Relaxed structures from a DFT study of the etch step (*O)3Si(CH3) + HCl(g) → (*O)3SiCl + CH4(g) (HCl replacing CH3) on amorphous SiO2 with 4.1 Si-CH3 per nm²

They can include metastable forms, forms that only their symmetry keeps from distorting, and reference structures, such as a clean host or a free molecule. Many lattices were held, and may come from another functional. Learned potentials proposed many of the starting structures, and made any amorphous part.

A slab (5 C, 1 Cl, 21 H, 54 O and 29 Si atoms), relaxed in r2SCAN+rVV10 with the first 34 atoms held:
110
Lattice="12.0481 0 0 -0.1842 12.0409 0 0 0 27.5" pbc="T T F"
H 6.495 8.504 6
H 1.397 2.37 6.221
H 5.891 4.253 6.189
H 11.44 11.547 6.235
O 0.269 11.591 6.618
O 0.771 2.226 6.933
O 8.161 3.645 7.092
H 10.633 4.226 7.212
Si 6.606 3.958 7.436
Si 6.571 8.685 7.449
Si 0.771 0.764 7.654
O 7.192 10.182 7.743
H 2.94 4.14 7.884
Si 9.444 3.98 8.027
O 5.941 2.668 8.148
O 7.549 7.546 8.092
O 5.076 8.57 8.086
O 2.237 0.405 8.21
O 6.488 5.182 8.481
O 9.145 0.083 8.704
O 11.695 0.874 8.784
O 9.067 5.368 8.81
O 3.884 10.753 8.875
O 9.703 2.679 8.951
Si 7.654 6.183 8.968
Si 7.948 10.878 9
Si 3.326 0.06 9.347
Si 10.2 1.178 9.301
Si 4.285 9.267 9.312
O 8.806 9.659 9.647
O 2.968 8.441 9.835
O 6.863 11.426 10.101
O 5.329 9.28 10.562
O 2.308 11.819 10.685
Si 2.995 4.306 9.334
O 2.983 5.9 9.477
O 4.47 1.165 9.66
Si 5.353 2.521 9.665
O 4.366 3.749 9.987
O 1.78 3.624 10.169
O 7.331 6.456 10.527
Si 2.849 7.03 10.595
O 6.512 2.628 10.814
O 10.329 1.085 10.903
Si 9.227 9.485 11.204
O 1.422 6.817 11.34
O 10.705 10.05 11.437
O 11.711 3.271 11.58
O 4.15 7.025 11.579
Si 1.284 3.339 11.688
O 9.047 7.974 11.715
Si 7.104 11.448 11.71
O 9.018 3.141 11.82
Si 10.444 2.334 11.932
Si 4.982 8.395 11.915
Si 7.574 2.407 12.017
Si 7.707 7.087 11.965
Si 2.031 0.32 12.133
O 7.914 0.838 12.07
O 8.209 10.358 12.095
O 1.979 1.955 12.218
O 0.342 11.86 12.359
O 6.427 7.963 12.513
O 1.661 4.595 12.681
Si 11.465 10.608 12.748
O 5.883 11.208 12.742
Si 1.172 6.156 12.809
O 3.966 9.245 12.845
O 8.064 5.986 13.069
O 0.343 9.358 13.185
O 2.801 11.664 13.248
O 10.738 1.775 13.407
O 11.721 6.202 13.441
O 7.053 2.719 13.536
O 1.957 7.201 13.799
Si 3.383 10.302 13.932
O 10.423 11.194 13.867
H 10.408 4.319 14.227
H 8.92 3.46 14.275
Si 1.164 8.549 14.325
Si 5.998 11.167 14.403
Si 10.338 0.653 14.505
Si 8.56 5.848 14.632
H 7.126 9.063 14.724
H 8.328 10.342 14.69
O 8.763 0.957 14.834
Si 7.356 1.765 14.843
C 9.464 4.246 14.77
O 6.209 0.659 14.919
O 2.266 9.584 14.865
O 4.571 10.644 14.946
Si 11.318 6.65 15.001
O 9.727 6.965 14.99
C 7.332 10.087 15.043
H 6.274 5.482 15.435
O 0.057 8.044 15.382
H 6.756 7.171 15.627
C 7.1 6.137 15.72
H 0.357 0.732 15.809
H 9.667 3.956 15.8
H 11.967 4.392 15.868
C 11.339 0.835 16.03
H 7.32 10.114 16.137
C 11.943 5.418 16.235
H 11.177 1.813 16.491
H 0.914 5.705 16.509
Cl 7.166 2.842 16.552
H 11.075 0.068 16.762
H 7.332 5.954 16.772
H 11.344 5.439 17.151

A slab (5 C, 1 Cl, 21 H, 54 O and 29 Si atoms), relaxed in r2SCAN+rVV10 with the first 34 atoms held:
110
Lattice="12.0481 0 0 -0.1842 12.0409 0 0 0 27.5" pbc="T T F"
H 6.495 8.504 6
H 1.397 2.37 6.221
H 5.891 4.253 6.189
H 11.44 11.547 6.236
O 0.269 11.59 6.618
O 0.771 2.226 6.933
O 8.161 3.645 7.092
H 10.634 4.226 7.212
Si 6.606 3.958 7.436
Si 6.571 8.685 7.449
Si 0.771 0.764 7.654
O 7.192 10.182 7.744
H 2.94 4.14 7.884
Si 9.444 3.98 8.027
O 5.941 2.668 8.148
O 7.549 7.546 8.092
O 5.076 8.57 8.086
O 2.237 0.405 8.21
O 6.488 5.182 8.481
O 9.145 0.083 8.704
O 11.695 0.874 8.784
O 9.067 5.368 8.81
O 3.884 10.753 8.875
O 9.703 2.679 8.951
Si 7.654 6.183 8.968
Si 7.948 10.878 9
Si 3.326 0.06 9.346
Si 10.2 1.178 9.301
Si 4.285 9.267 9.312
O 8.806 9.659 9.647
O 2.968 8.441 9.835
O 6.863 11.426 10.101
O 5.329 9.28 10.562
O 2.308 11.819 10.685
Si 2.996 4.306 9.334
O 2.985 5.901 9.476
O 4.47 1.165 9.66
Si 5.353 2.521 9.665
O 4.366 3.748 9.988
O 1.78 3.625 10.169
O 7.333 6.454 10.528
Si 2.849 7.03 10.595
O 6.513 2.627 10.811
O 10.332 1.087 10.902
Si 9.225 9.485 11.204
O 1.42 6.817 11.338
O 10.704 10.051 11.437
O 11.712 3.274 11.582
O 4.148 7.025 11.581
Si 1.285 3.34 11.689
O 9.047 7.974 11.715
Si 7.105 11.45 11.71
O 9.019 3.143 11.819
Si 10.445 2.336 11.933
Si 4.982 8.395 11.915
Si 7.576 2.406 12.013
Si 7.707 7.087 11.967
Si 2.03 0.32 12.133
O 7.92 0.838 12.066
O 8.206 10.355 12.095
O 1.978 1.955 12.217
O 0.342 11.859 12.36
O 6.426 7.964 12.512
O 1.663 4.596 12.681
Si 11.462 10.609 12.749
O 5.884 11.218 12.744
Si 1.173 6.157 12.808
O 3.969 9.248 12.846
O 8.061 5.992 13.077
O 0.338 9.359 13.191
O 2.802 11.665 13.248
O 10.738 1.776 13.408
O 11.724 6.203 13.442
O 7.051 2.718 13.531
O 1.96 7.205 13.795
Si 3.383 10.304 13.932
O 10.419 11.196 13.865
H 10.403 4.324 14.208
H 8.909 3.474 14.269
Si 1.166 8.549 14.325
Si 5.997 11.174 14.405
Si 10.334 0.655 14.505
Si 8.563 5.856 14.638
H 7.124 9.07 14.705
H 8.326 10.35 14.698
O 8.76 0.962 14.831
Si 7.354 1.772 14.842
C 9.465 4.252 14.763
O 6.207 0.665 14.925
O 2.267 9.585 14.865
O 4.569 10.649 14.947
Si 11.323 6.649 15.003
O 9.734 6.971 14.99
C 7.327 10.089 15.041
O 0.065 8.04 15.388
H 6.278 5.513 15.477
C 7.118 6.157 15.744
H 6.79 7.196 15.656
H 0.349 0.722 15.817
H 9.678 3.953 15.788
H -0.067 4.389 15.847
C 11.33 0.829 16.034
H 7.308 10.1 16.135
C 11.942 5.408 16.232
H 11.171 1.806 16.499
Cl 7.167 2.861 16.543
H 0.906 5.7 16.524
H 11.06 0.059 16.762
H 7.37 5.973 16.791
H 11.33 5.407 17.139

A slab (5 C, 1 Cl, 21 H, 54 O and 29 Si atoms), relaxed in r2SCAN+rVV10 with the first 34 atoms held:
110
Lattice="12.0481 0 0 -0.1842 12.0409 0 0 0 27.5" pbc="T T F"
H 6.495 8.504 6
H 1.397 2.37 6.221
H 5.891 4.253 6.189
H 11.44 11.547 6.235
O 0.269 11.591 6.618
O 0.771 2.226 6.933
O 8.161 3.645 7.092
H 10.633 4.226 7.212
Si 6.606 3.958 7.436
Si 6.571 8.685 7.449
Si 0.771 0.764 7.654
O 7.192 10.182 7.743
H 2.94 4.14 7.884
Si 9.444 3.98 8.027
O 5.941 2.668 8.148
O 7.549 7.546 8.092
O 5.076 8.57 8.086
O 2.237 0.405 8.21
O 6.488 5.182 8.481
O 9.145 0.083 8.704
O 11.695 0.874 8.784
O 9.067 5.368 8.81
O 3.884 10.753 8.875
O 9.703 2.679 8.951
Si 7.654 6.183 8.968
Si 7.948 10.878 9
Si 3.326 0.06 9.347
Si 10.2 1.178 9.301
Si 4.285 9.267 9.312
O 8.806 9.659 9.647
O 2.968 8.441 9.835
O 6.863 11.426 10.101
O 5.329 9.28 10.562
O 2.308 11.819 10.685
Si 2.996 4.306 9.335
O 2.984 5.901 9.478
O 4.469 1.165 9.66
Si 5.353 2.521 9.665
O 4.367 3.749 9.987
O 1.781 3.624 10.17
O 7.33 6.456 10.527
Si 2.848 7.031 10.596
O 6.512 2.627 10.814
O 10.331 1.085 10.902
Si 9.226 9.484 11.204
O 1.421 6.818 11.341
O 10.706 10.049 11.435
O 11.712 3.272 11.581
O 4.149 7.026 11.581
Si 1.284 3.34 11.689
O 9.047 7.974 11.715
Si 7.105 11.449 11.711
O 9.019 3.141 11.819
Si 10.445 2.333 11.932
Si 4.983 8.396 11.916
Si 7.576 2.406 12.015
Si 7.707 7.087 11.965
Si 2.031 0.32 12.133
O 7.918 0.838 12.067
O 8.208 10.356 12.095
O 1.979 1.955 12.219
O 0.342 11.86 12.358
O 6.427 7.962 12.512
O 1.66 4.596 12.682
Si 11.466 10.607 12.746
O 5.885 11.214 12.745
Si 1.172 6.157 12.81
O 3.97 9.247 12.847
O 8.065 5.986 13.067
O 0.347 9.359 13.183
O 2.801 11.665 13.248
O 10.74 1.772 13.406
O 11.722 6.204 13.443
O 7.057 2.717 13.536
O 1.958 7.202 13.8
Si 3.384 10.304 13.933
O 10.425 11.191 13.865
H 10.414 4.322 14.204
H 8.925 3.462 14.269
Si 1.166 8.55 14.325
Si 5.999 11.171 14.406
Si 10.341 0.65 14.504
Si 8.564 5.845 14.628
H 7.126 9.066 14.711
H 8.327 10.346 14.698
O 8.767 0.953 14.831
Si 7.364 1.766 14.844
C 9.476 4.248 14.758
O 6.213 0.662 14.926
O 2.267 9.585 14.866
O 4.57 10.65 14.947
Si 11.317 6.654 15.003
O 9.726 6.969 14.987
C 7.329 10.086 15.042
O 0.057 8.048 15.382
H 6.284 5.465 15.452
H 6.757 7.159 15.618
C 7.108 6.129 15.721
H 0.365 0.739 15.795
H 9.69 3.955 15.785
H -0.044 4.404 15.848
C 11.347 0.825 16.027
H 7.31 10.101 16.136
C 11.933 5.419 16.239
H 11.178 1.794 16.504
Cl 7.186 2.846 16.551
H 0.882 5.73 16.56
H 11.099 0.043 16.749
H 7.351 5.961 16.773
H 11.298 5.396 17.13
